Relaxed structures from a DFT study of Cl at the coincidence interface of Cu(111) with N-terminated wurtzite AlN(000-1)

They can include metastable forms and reference structures, such as a clean host or a free molecule. Learned potentials proposed many of the starting structures, and made any amorphous part.

A slab (Al36ClCu88N36, net moment 4.9 μB), relaxed in r2SCAN with the first 31 atoms held:
161
Lattice="8.849 2.1896 0 -6.3207 6.5687 0 0 0 35.87" pbc="T T F"
N 1.267 1.196 14.029
N 4.219 1.945 14.029
N 7.164 2.667 14.021
N -0.851 3.387 14.015
N 2.095 4.127 14.029
N 5.051 4.865 14.015
N -2.94 5.584 14.015
N -0.003 6.316 14.021
N 2.949 7.043 14.021
Al 0.829 2.896 14.648
Al 3.787 3.656 14.648
Al -3.355 7.284 14.648
Al -4.211 4.38 14.658
Al 6.729 4.367 14.658
Al -1.257 5.089 14.658
Al 1.676 5.836 14.672
Al -0.412 8.021 14.672
Al 2.525 8.737 14.672
Cu -0.004 0.984 17.049
Cu 6.314 3.134 16.995
Cu -1.249 3.168 16.955
Cu -2.552 5.348 16.955
Cu 0.017 5.346 16.995
Cu 2.546 5.334 17.049
Cu 5.061 5.319 16.955
Cu -5.071 5.355 16.995
Cu -1.282 7.519 17.049
Cu 1.263 7.531 16.978
Cu 2.513 0.97 17.111
Cu 3.792 3.136 17.111
Cu 1.276 3.161 17.111
Cl 2.528 8.749 4.768
N 0.844 2.911 6.521
N 4.635 6.556 6.522
N -0.426 8.019 6.52
N 2.527 8.748 6.542
N 3.791 3.639 6.733
N 6.746 4.366 6.729
N -1.265 5.098 6.724
N 1.684 5.835 6.728
N -3.378 7.285 6.729
Al 1.241 1.282 7.07
Al 4.284 1.913 7.076
Al 7.107 2.609 7.068
Al -0.767 3.377 7.069
Al 2.049 4.075 7.076
Al 5.039 4.929 7.075
Al -3.005 5.528 7.068
Al -0.024 6.391 7.067
Al 3.025 7.026 7.068
N 1.255 1.192 9.003
N 4.204 1.939 9.023
N 7.178 2.665 9.001
N -0.851 3.396 9.018
N 2.111 4.131 9.023
N 5.056 4.847 9.022
N -2.945 5.592 9.017
N 0.002 6.308 9.016
N 2.94 7.06 9.001
Al 0.842 2.906 9.578
Al 3.79 3.639 9.602
Al 6.742 4.364 9.591
Al -1.264 5.098 9.594
Al 1.687 5.833 9.593
Al 4.631 6.561 9.572
Al -3.377 7.289 9.595
Al -0.421 8.019 9.575
Al 2.527 8.748 9.614
N 0.842 2.905 11.508
N 3.789 3.64 11.522
N 6.739 4.365 11.51
N -1.262 5.097 11.513
N 1.687 5.831 11.514
N 4.633 6.562 11.501
N -3.373 7.29 11.518
N -0.422 8.018 11.504
N 2.526 8.748 11.522
Al 1.264 1.205 12.108
Al 4.216 1.937 12.102
Al 7.159 2.665 12.103
Al -0.846 3.391 12.092
Al 2.101 4.127 12.102
Al 5.054 4.861 12.092
Al -2.948 5.584 12.093
Al 0 6.316 12.098
Al 2.951 7.044 12.103
Cu -0.009 2.426 19.12
Cu 5.068 2.409 19.133
Cu 7.581 2.412 19.109
Cu -3.803 4.605 19.063
Cu -1.267 4.618 19.063
Cu 1.264 4.626 19.133
Cu 3.799 4.612 19.121
Cu 6.326 4.604 19.063
Cu -5.075 6.793 19.132
Cu -2.533 6.79 19.121
Cu 0.004 6.802 19.11
Cu 2.52 6.804 19.11
Cu 2.526 2.42 19.165
Cu -2.535 3.874 21.125
Cu -1.278 1.681 21.159
Cu 1.25 1.683 21.188
Cu 3.792 1.679 21.189
Cu 6.319 1.68 21.183
Cu -0.012 3.879 21.164
Cu 2.523 3.882 21.189
Cu 5.056 3.876 21.165
Cu -3.8 6.057 21.164
Cu -1.264 6.059 21.16
Cu 1.259 6.07 21.183
Cu 3.787 6.072 21.16
Cu 2.516 8.251 21.183
Cu -0.018 0.951 23.242
Cu 2.514 0.95 23.24
Cu -1.278 3.143 23.21
Cu 1.254 3.15 23.239
Cu 3.789 3.141 23.239
Cu 6.312 3.138 23.241
Cu -5.071 5.335 23.242
Cu -2.535 5.329 23.212
Cu -0.005 5.336 23.242
Cu 2.521 5.342 23.242
Cu 5.049 5.337 23.211
Cu -1.268 7.516 23.243
Cu 1.255 7.522 23.258
Cu -0.013 2.411 25.277
Cu 2.516 2.409 25.297
Cu 5.053 2.401 25.312
Cu 7.575 2.396 25.327
Cu -3.801 4.601 25.274
Cu -1.275 4.593 25.273
Cu 1.254 4.611 25.314
Cu 3.783 4.599 25.278
Cu 6.304 4.599 25.271
Cu -5.08 6.783 25.314
Cu -2.543 6.784 25.28
Cu -0.004 6.795 25.33
Cu 2.504 6.792 25.329
Cu -1.299 1.675 27.309
Cu 1.234 1.68 27.338
Cu 3.786 1.655 27.339
Cu -2.54 3.862 27.328
Cu -0.016 3.853 27.346
Cu 2.531 3.879 27.339
Cu 5.037 3.874 27.346
Cu -1.267 6.032 27.315
Cu 3.792 6.073 27.311
Cu -3.792 6.054 27.354
Cu 6.302 1.707 27.454
Cu 1.227 6.033 27.458
Cu 2.547 8.234 27.457
Cu 2.438 0.938 29.336
Cu -0.145 1.121 29.327
Cu 3.833 3.078 29.335
Cu 1.278 3.215 29.336
Cu -3.827 4.572 29.308
Cu -1.268 4.61 29.308
Cu 6.331 4.566 29.308
Cu 2.728 5.359 29.328
Cu -1.356 7.316 29.328
Cu 1.25 7.519 29.381

A slab (Al36ClCu87N36, net moment 5.9 μB), relaxed in r2SCAN with the first 31 atoms held:
160
Lattice="8.849 2.1896 0 -6.3207 6.5687 0 0 0 35.87" pbc="T T F"
N 1.267 1.196 14.029
N 4.219 1.945 14.029
N 7.164 2.667 14.021
N -0.851 3.387 14.015
N 2.095 4.127 14.029
N 5.051 4.865 14.015
N -2.94 5.584 14.015
N -0.003 6.316 14.021
N 2.949 7.043 14.021
Al 0.829 2.896 14.648
Al 3.787 3.656 14.648
Al -3.355 7.284 14.648
Al -4.211 4.38 14.658
Al 6.729 4.367 14.658
Al -1.257 5.089 14.658
Al 1.676 5.836 14.672
Al -0.412 8.021 14.672
Al 2.525 8.737 14.672
Cu -0.004 0.984 17.049
Cu 6.314 3.134 16.995
Cu -1.249 3.168 16.955
Cu -2.552 5.348 16.955
Cu 0.017 5.346 16.995
Cu 2.546 5.334 17.049
Cu 5.061 5.319 16.955
Cu -5.071 5.355 16.995
Cu -1.282 7.519 17.049
Cu 1.263 7.531 16.978
Cu 2.513 0.97 17.111
Cu 3.792 3.136 17.111
Cu 1.276 3.161 17.111
N 0.842 2.909 6.502
N 4.634 6.559 6.502
N -0.423 8.018 6.501
N 3.791 3.639 6.729
N 6.741 4.369 6.729
N -1.265 5.098 6.729
N 1.684 5.828 6.728
N -3.372 7.288 6.729
N 2.527 8.748 6.728
Al 1.244 1.284 7.069
Al 4.29 1.914 7.069
Al 7.104 2.61 7.066
Al -0.767 3.373 7.067
Al 2.048 4.07 7.069
Al 5.036 4.933 7.067
Al -3.008 5.53 7.067
Al -0.02 6.393 7.066
Al 3.025 7.023 7.066
N 1.265 1.201 9.018
N 4.208 1.938 9.017
N 7.166 2.669 9.015
N -0.848 3.396 9.016
N 2.109 4.128 9.017
N 5.055 4.851 9.016
N -2.947 5.59 9.016
N 0.001 6.31 9.015
N 2.943 7.047 9.014
Al 0.842 2.908 9.585
Al 3.79 3.639 9.596
Al 6.74 4.368 9.592
Al -1.264 5.098 9.592
Al 1.685 5.829 9.594
Al 4.634 6.56 9.58
Al -3.372 7.289 9.596
Al -0.423 8.018 9.583
Al 2.527 8.748 9.594
N 0.841 2.907 11.512
N 3.789 3.64 11.519
N 6.738 4.367 11.512
N -1.262 5.097 11.511
N 1.685 5.829 11.515
N 4.634 6.562 11.505
N -3.37 7.289 11.519
N -0.423 8.017 11.508
N 2.526 8.748 11.515
Al 1.263 1.203 12.104
Al 4.216 1.938 12.104
Al 7.161 2.665 12.099
Al -0.847 3.392 12.094
Al 2.102 4.127 12.104
Al 5.054 4.86 12.093
Al -2.947 5.584 12.094
Al 0 6.315 12.099
Al 2.949 7.046 12.099
Cu -0.01 2.425 19.118
Cu 5.068 2.41 19.131
Cu 7.582 2.41 19.11
Cu -3.803 4.601 19.067
Cu -1.27 4.616 19.067
Cu 1.26 4.623 19.134
Cu 3.797 4.611 19.119
Cu 6.325 4.605 19.066
Cu -5.075 6.787 19.129
Cu -2.534 6.786 19.122
Cu 0.003 6.799 19.109
Cu 2.518 6.799 19.11
Cu 2.523 2.417 19.158
Cu -2.535 3.872 21.142
Cu -1.278 1.684 21.161
Cu 1.25 1.678 21.182
Cu 3.791 1.683 21.179
Cu 6.318 1.683 21.179
Cu -0.02 3.874 21.168
Cu 2.518 3.879 21.178
Cu 5.055 3.879 21.169
Cu -3.798 6.053 21.167
Cu -1.267 6.06 21.166
Cu 1.255 6.068 21.18
Cu 3.787 6.066 21.164
Cu 2.519 8.249 21.178
Cu -0.016 0.949 23.237
Cu 2.521 0.947 23.227
Cu -1.28 3.139 23.242
Cu 1.248 3.138 23.227
Cu 3.781 3.147 23.228
Cu 6.314 3.146 23.239
Cu -5.064 5.326 23.238
Cu -2.537 5.325 23.232
Cu -0.014 5.327 23.239
Cu 2.517 5.331 23.232
Cu 5.051 5.336 23.233
Cu -1.274 7.522 23.233
Cu 1.254 7.523 23.241
Cu -0.017 2.402 25.304
Cu 2.515 2.404 25.279
Cu 5.04 2.419 25.287
Cu 7.563 2.409 25.312
Cu -3.785 4.59 25.32
Cu -1.295 4.582 25.321
Cu 1.241 4.586 25.286
Cu 3.788 4.607 25.291
Cu 6.303 4.616 25.322
Cu -5.063 6.783 25.279
Cu -2.537 6.774 25.292
Cu -0.019 6.787 25.288
Cu 2.517 6.779 25.295
Cu 3.775 1.643 27.341
Cu -1.299 1.719 27.345
Cu 2.539 3.876 27.311
Cu 5.06 3.901 27.348
Cu -3.787 6.038 27.341
Cu -1.299 6.022 27.346
Cu 1.238 6.052 27.317
Cu 2.523 8.241 27.318
Cu 1.255 1.677 27.356
Cu 6.278 1.666 27.358
Cu -0.061 3.854 27.351
Cu 3.835 6.054 27.354
Cu -0.051 0.976 29.324
Cu 6.306 3.08 29.311
Cu 1.269 3.164 29.313
Cu 3.788 3.161 29.296
Cu 0.071 5.344 29.312
Cu 2.536 5.337 29.327
Cu -5.143 5.361 29.312
Cu 2.452 0.956 29.408
Cu -1.254 7.478 29.408
Cu 1.261 7.522 29.378
Cl -2.583 6.709 31.08

A slab (Al36ClCu87N36, net moment 5.9 μB), relaxed in r2SCAN with the first 31 atoms held:
160
Lattice="8.849 2.1896 0 -6.3207 6.5687 0 0 0 35.87" pbc="T T F"
N 1.267 1.196 14.029
N 4.219 1.945 14.029
N 7.164 2.667 14.021
N -0.851 3.387 14.015
N 2.095 4.127 14.029
N 5.051 4.865 14.015
N -2.94 5.584 14.015
N -0.003 6.316 14.021
N 2.949 7.043 14.021
Al 0.829 2.896 14.648
Al 3.787 3.656 14.648
Al -3.355 7.284 14.648
Al -4.211 4.38 14.658
Al 6.729 4.367 14.658
Al -1.257 5.089 14.658
Al 1.676 5.836 14.672
Al -0.412 8.021 14.672
Al 2.525 8.737 14.672
Cu -0.004 0.984 17.049
Cu 6.314 3.134 16.995
Cu -1.249 3.168 16.955
Cu -2.552 5.348 16.955
Cu 0.017 5.346 16.995
Cu 2.546 5.334 17.049
Cu 5.061 5.319 16.955
Cu -5.071 5.355 16.995
Cu -1.282 7.519 17.049
Cu 1.263 7.531 16.978
Cu 2.513 0.97 17.111
Cu 3.792 3.136 17.111
Cu 1.276 3.161 17.111
N 0.842 2.909 6.502
N 4.634 6.559 6.502
N -0.423 8.018 6.501
N 3.791 3.639 6.729
N 6.741 4.369 6.729
N -1.265 5.098 6.729
N 1.685 5.828 6.728
N -3.372 7.288 6.729
N 2.527 8.748 6.728
Al 1.244 1.284 7.069
Al 4.29 1.914 7.068
Al 7.104 2.61 7.066
Al -0.766 3.373 7.067
Al 2.048 4.07 7.069
Al 5.036 4.933 7.067
Al -3.008 5.53 7.067
Al -0.02 6.393 7.066
Al 3.025 7.023 7.066
N 1.265 1.201 9.017
N 4.208 1.938 9.017
N 7.166 2.669 9.015
N -0.848 3.396 9.016
N 2.109 4.129 9.017
N 5.055 4.851 9.016
N -2.947 5.59 9.016
N 0.001 6.311 9.015
N 2.943 7.047 9.015
Al 0.842 2.908 9.585
Al 3.79 3.639 9.596
Al 6.74 4.368 9.592
Al -1.264 5.098 9.592
Al 1.685 5.829 9.595
Al 4.634 6.56 9.58
Al -3.372 7.289 9.596
Al -0.423 8.018 9.583
Al 2.527 8.748 9.595
N 0.842 2.907 11.512
N 3.789 3.64 11.519
N 6.738 4.367 11.512
N -1.262 5.097 11.512
N 1.685 5.829 11.515
N 4.634 6.562 11.505
N -3.37 7.29 11.519
N -0.423 8.017 11.508
N 2.526 8.749 11.515
Al 1.263 1.203 12.104
Al 4.216 1.938 12.104
Al 7.161 2.665 12.099
Al -0.846 3.392 12.094
Al 2.102 4.127 12.104
Al 5.054 4.86 12.094
Al -2.947 5.584 12.094
Al 0 6.315 12.099
Al 2.949 7.046 12.099
Cu -0.009 2.425 19.122
Cu 5.068 2.409 19.131
Cu 7.581 2.413 19.109
Cu -3.803 4.602 19.065
Cu -1.268 4.616 19.065
Cu 1.262 4.625 19.135
Cu 3.797 4.61 19.118
Cu 6.325 4.605 19.064
Cu -5.074 6.792 19.133
Cu -2.533 6.788 19.118
Cu 0.003 6.801 19.109
Cu 2.519 6.803 19.108
Cu 2.525 2.419 19.163
Cu -2.533 3.871 21.135
Cu -1.28 1.686 21.166
Cu 1.251 1.683 21.191
Cu 3.792 1.679 21.179
Cu 6.319 1.682 21.179
Cu -0.015 3.875 21.169
Cu 2.517 3.881 21.19
Cu 5.052 3.878 21.163
Cu -3.795 6.055 21.163
Cu -1.264 6.056 21.162
Cu 1.257 6.071 21.18
Cu 3.786 6.068 21.158
Cu 2.517 8.255 21.178
Cu 2.521 0.947 23.232
Cu -0.018 0.96 23.248
Cu -1.278 3.143 23.246
Cu 3.781 3.137 23.23
Cu 6.306 3.147 23.233
Cu -5.065 5.333 23.225
Cu -2.53 5.323 23.224
Cu -0.006 5.328 23.241
Cu 2.515 5.338 23.24
Cu 5.048 5.336 23.217
Cu -1.27 7.515 23.23
Cu 1.256 7.527 23.243
Cu 1.246 3.144 23.252
Cu -0.018 2.409 25.332
Cu 2.511 2.4 25.297
Cu 5.042 2.401 25.29
Cu 7.557 2.417 25.304
Cu -3.801 4.598 25.282
Cu -1.264 4.603 25.315
Cu 1.252 4.591 25.326
Cu 3.778 4.587 25.269
Cu 6.298 4.595 25.3
Cu -5.068 6.791 25.286
Cu -2.531 6.78 25.285
Cu -0.011 6.791 25.294
Cu 2.511 6.79 25.293
Cu 3.78 1.676 27.344
Cu -2.503 3.844 27.34
Cu 3.778 6.048 27.292
Cu -3.801 6.069 27.327
Cu 2.501 8.25 27.311
Cu -1.297 1.691 27.401
Cu 1.253 1.704 27.388
Cu 6.298 1.691 27.383
Cu 2.5 3.846 27.376
Cu 5.052 3.849 27.354
Cu -0.015 3.853 27.435
Cu -1.244 6.046 27.382
Cu 1.217 6.027 27.359
Cu 0.021 0.853 29.293
Cu -2.58 5.289 29.286
Cu 2.559 5.367 29.303
Cu 5.011 5.365 29.286
Cu 1.277 7.483 29.308
Cu 2.516 0.903 29.396
Cu 3.78 3.192 29.354
Cu -5.071 5.316 29.377
Cu -1.243 7.469 29.359
Cl 3.876 1.798 31.174

A slab (Al36ClCu87N36, net moment 5.9 μB), relaxed in r2SCAN with the first 31 atoms held:
160
Lattice="8.849 2.1896 0 -6.3207 6.5687 0 0 0 35.87" pbc="T T F"
N 1.267 1.196 14.029
N 4.219 1.945 14.029
N 7.164 2.667 14.021
N -0.851 3.387 14.015
N 2.095 4.127 14.029
N 5.051 4.865 14.015
N -2.94 5.584 14.015
N -0.003 6.316 14.021
N 2.949 7.043 14.021
Al 0.829 2.896 14.648
Al 3.787 3.656 14.648
Al -3.355 7.284 14.648
Al -4.211 4.38 14.658
Al 6.729 4.367 14.658
Al -1.257 5.089 14.658
Al 1.676 5.836 14.672
Al -0.412 8.021 14.672
Al 2.525 8.737 14.672
Cu -0.004 0.984 17.049
Cu 6.314 3.134 16.995
Cu -1.249 3.168 16.955
Cu -2.552 5.348 16.955
Cu 0.017 5.346 16.995
Cu 2.546 5.334 17.049
Cu 5.061 5.319 16.955
Cu -5.071 5.355 16.995
Cu -1.282 7.519 17.049
Cu 1.263 7.531 16.978
Cu 2.513 0.97 17.111
Cu 3.792 3.136 17.111
Cu 1.276 3.161 17.111
N 0.842 2.909 6.503
N 4.634 6.559 6.502
N -0.423 8.018 6.501
N 3.791 3.639 6.729
N 6.741 4.369 6.729
N -1.265 5.098 6.729
N 1.685 5.828 6.729
N -3.372 7.288 6.729
N 2.527 8.748 6.728
Al 1.244 1.284 7.069
Al 4.29 1.914 7.069
Al 7.104 2.61 7.067
Al -0.767 3.373 7.068
Al 2.048 4.07 7.069
Al 5.036 4.933 7.067
Al -3.008 5.53 7.067
Al -0.02 6.393 7.066
Al 3.025 7.023 7.067
N 1.265 1.201 9.018
N 4.208 1.938 9.017
N 7.166 2.668 9.015
N -0.848 3.396 9.017
N 2.109 4.129 9.018
N 5.055 4.851 9.016
N -2.946 5.59 9.016
N 0.001 6.31 9.015
N 2.943 7.047 9.015
Al 0.842 2.908 9.585
Al 3.79 3.639 9.596
Al 6.74 4.368 9.592
Al -1.264 5.098 9.592
Al 1.685 5.829 9.595
Al 4.634 6.56 9.58
Al -3.372 7.289 9.597
Al -0.423 8.018 9.583
Al 2.527 8.748 9.595
N 0.842 2.907 11.512
N 3.789 3.64 11.519
N 6.738 4.367 11.512
N -1.262 5.097 11.512
N 1.685 5.829 11.515
N 4.634 6.562 11.505
N -3.37 7.29 11.519
N -0.423 8.017 11.508
N 2.526 8.748 11.515
Al 1.263 1.203 12.104
Al 4.216 1.938 12.104
Al 7.161 2.665 12.099
Al -0.847 3.392 12.094
Al 2.102 4.127 12.104
Al 5.054 4.86 12.094
Al -2.947 5.584 12.094
Al 0 6.315 12.099
Al 2.949 7.046 12.099
Cu -0.01 2.424 19.119
Cu 5.068 2.409 19.132
Cu 7.581 2.412 19.112
Cu -3.802 4.603 19.068
Cu -1.268 4.617 19.069
Cu 1.262 4.625 19.133
Cu 3.799 4.612 19.117
Cu 6.327 4.605 19.065
Cu -5.074 6.79 19.13
Cu -2.533 6.787 19.118
Cu 0.004 6.8 19.109
Cu 2.519 6.802 19.108
Cu 2.525 2.418 19.162
Cu -2.534 3.872 21.138
Cu -1.276 1.685 21.165
Cu 1.252 1.679 21.185
Cu 3.793 1.679 21.184
Cu 6.317 1.68 21.181
Cu -0.013 3.876 21.165
Cu 2.521 3.881 21.182
Cu 5.054 3.878 21.162
Cu -3.795 6.056 21.166
Cu -1.265 6.059 21.166
Cu 1.257 6.069 21.182
Cu 3.787 6.069 21.16
Cu 2.519 8.25 21.177
Cu 2.52 0.948 23.235
Cu -0.014 0.953 23.24
Cu -1.272 3.144 23.236
Cu 1.254 3.143 23.233
Cu 3.785 3.141 23.227
Cu 6.308 3.142 23.23
Cu -5.064 5.332 23.234
Cu -2.532 5.324 23.232
Cu -0.012 5.33 23.242
Cu 2.521 5.336 23.234
Cu 5.051 5.333 23.224
Cu -1.272 7.52 23.247
Cu 1.255 7.526 23.244
Cu -0.001 2.411 25.306
Cu 2.52 2.403 25.291
Cu 5.037 2.42 25.314
Cu 7.569 2.416 25.301
Cu -3.804 4.581 25.289
Cu -1.268 4.595 25.323
Cu 1.248 4.598 25.295
Cu 3.779 4.591 25.278
Cu 6.315 4.592 25.288
Cu -5.069 6.781 25.292
Cu -2.538 6.779 25.293
Cu -0.013 6.79 25.299
Cu 2.508 6.785 25.297
Cu 1.266 1.627 27.349
Cu 6.309 1.685 27.33
Cu 2.511 3.864 27.313
Cu -3.792 6.001 27.326
Cu 3.76 6.066 27.335
Cu 2.535 8.223 27.349
Cu 3.765 1.645 27.359
Cu -1.263 1.717 27.365
Cu -2.516 3.867 27.352
Cu -0.008 3.867 27.411
Cu 5.054 3.923 27.368
Cu -1.28 6.041 27.382
Cu 1.211 6.047 27.373
Cu -0.023 0.949 29.319
Cu 1.392 2.997 29.318
Cu 6.317 3.179 29.348
Cu 2.457 5.279 29.297
Cu 1.243 7.547 29.312
Cu -1.24 7.604 29.329
Cu 2.566 0.777 29.404
Cu 3.818 3.162 29.374
Cu 4.998 5.433 29.383
Cl -3.658 5.259 30.479

A slab (Al36ClCu88N36, net moment 4.9 μB), relaxed in r2SCAN with the first 31 atoms held:
161
Lattice="8.849 2.1896 0 -6.3207 6.5687 0 0 0 35.87" pbc="T T F"
N 1.267 1.196 14.029
N 4.219 1.945 14.029
N 7.164 2.667 14.021
N -0.851 3.387 14.015
N 2.095 4.127 14.029
N 5.051 4.865 14.015
N -2.94 5.584 14.015
N -0.003 6.316 14.021
N 2.949 7.043 14.021
Al 0.829 2.896 14.648
Al 3.787 3.656 14.648
Al -3.355 7.284 14.648
Al -4.211 4.38 14.658
Al 6.729 4.367 14.658
Al -1.257 5.089 14.658
Al 1.676 5.836 14.672
Al -0.412 8.021 14.672
Al 2.525 8.737 14.672
Cu -0.004 0.984 17.049
Cu 6.314 3.134 16.995
Cu -1.249 3.168 16.955
Cu -2.552 5.348 16.955
Cu 0.017 5.346 16.995
Cu 2.546 5.334 17.049
Cu 5.061 5.319 16.955
Cu -5.071 5.355 16.995
Cu -1.282 7.519 17.049
Cu 1.263 7.531 16.978
Cu 2.513 0.97 17.111
Cu 3.792 3.136 17.111
Cu 1.276 3.161 17.111
Cl 0.843 2.909 4.768
N 0.842 2.909 6.542
N 3.793 3.641 6.523
N -1.268 5.099 6.523
N 2.528 8.746 6.521
N 6.747 4.368 6.729
N 1.681 5.823 6.728
N 4.634 6.558 6.733
N -3.374 7.295 6.729
N -0.423 8.018 6.723
Al 1.204 1.153 7.07
Al 4.198 2.013 7.071
Al 7.237 2.64 7.068
Al -0.86 3.472 7.069
Al 2.181 4.101 7.07
Al 5.002 4.801 7.075
Al -2.878 5.567 7.075
Al -0.06 6.263 7.068
Al 2.928 7.118 7.074
N 1.264 1.222 9.003
N 4.214 1.929 9.019
N 7.155 2.667 9.017
N -0.829 3.386 9.002
N 2.091 4.117 9.003
N 5.061 4.862 9.022
N -2.959 5.589 9.022
N 0.005 6.32 9.016
N 2.95 7.037 9.021
Al 0.842 2.908 9.617
Al 3.788 3.639 9.577
Al 6.744 4.37 9.591
Al -1.263 5.096 9.572
Al 1.685 5.824 9.593
Al 4.634 6.56 9.598
Al -3.376 7.292 9.595
Al -0.423 8.018 9.598
Al 2.528 8.75 9.575
N 0.842 2.907 11.526
N 3.788 3.64 11.508
N 6.74 4.369 11.51
N -1.262 5.095 11.501
N 1.686 5.826 11.514
N 4.634 6.562 11.515
N -3.373 7.291 11.518
N -0.423 8.017 11.517
N 2.527 8.749 11.504
Al 1.262 1.2 12.108
Al 4.214 1.939 12.103
Al 7.163 2.666 12.098
Al -0.849 3.394 12.098
Al 2.105 4.128 12.108
Al 5.054 4.858 12.093
Al -2.945 5.585 12.093
Al -0.001 6.313 12.098
Al 2.948 7.047 12.098
Cu -0.009 2.426 19.12
Cu 5.068 2.409 19.133
Cu 7.581 2.412 19.109
Cu -3.803 4.605 19.063
Cu -1.267 4.618 19.063
Cu 1.264 4.626 19.133
Cu 3.799 4.612 19.121
Cu 6.326 4.604 19.063
Cu -5.075 6.793 19.132
Cu -2.533 6.79 19.121
Cu 0.005 6.802 19.11
Cu 2.52 6.804 19.11
Cu 2.526 2.42 19.165
Cu -2.535 3.874 21.125
Cu -1.278 1.681 21.159
Cu 1.251 1.683 21.188
Cu 3.792 1.68 21.189
Cu 6.319 1.68 21.183
Cu -0.012 3.879 21.164
Cu 2.523 3.882 21.189
Cu 5.056 3.876 21.165
Cu -3.8 6.058 21.164
Cu -1.264 6.059 21.16
Cu 1.259 6.071 21.183
Cu 3.787 6.072 21.16
Cu 2.516 8.252 21.183
Cu -0.017 0.952 23.242
Cu 2.514 0.951 23.24
Cu -1.278 3.143 23.21
Cu 3.789 3.141 23.239
Cu 6.312 3.139 23.24
Cu 1.255 3.15 23.239
Cu -5.071 5.336 23.242
Cu -2.535 5.33 23.212
Cu -0.005 5.337 23.242
Cu 2.522 5.343 23.242
Cu 5.049 5.338 23.211
Cu -1.267 7.516 23.243
Cu 1.255 7.523 23.258
Cu -0.013 2.412 25.277
Cu 2.516 2.409 25.297
Cu 5.053 2.401 25.312
Cu 7.575 2.397 25.327
Cu -3.801 4.602 25.273
Cu -1.275 4.594 25.273
Cu 1.254 4.612 25.313
Cu 3.784 4.6 25.277
Cu 6.305 4.6 25.271
Cu -5.079 6.784 25.314
Cu -2.542 6.785 25.28
Cu -0.004 6.796 25.33
Cu 2.505 6.793 25.329
Cu -1.298 1.677 27.309
Cu 1.234 1.681 27.338
Cu 3.786 1.656 27.339
Cu -2.539 3.864 27.328
Cu -0.015 3.853 27.346
Cu 2.532 3.88 27.339
Cu 5.038 3.875 27.346
Cu -1.266 6.032 27.315
Cu 3.793 6.074 27.311
Cu -3.792 6.055 27.353
Cu 6.302 1.708 27.454
Cu 1.227 6.034 27.459
Cu 2.547 8.235 27.457
Cu 2.438 0.939 29.336
Cu -0.145 1.123 29.327
Cu 3.834 3.079 29.335
Cu 1.279 3.216 29.336
Cu -3.826 4.574 29.308
Cu -1.266 4.611 29.308
Cu 6.33 4.567 29.308
Cu 2.729 5.36 29.328
Cu -1.356 7.316 29.328
Cu 1.25 7.52 29.381
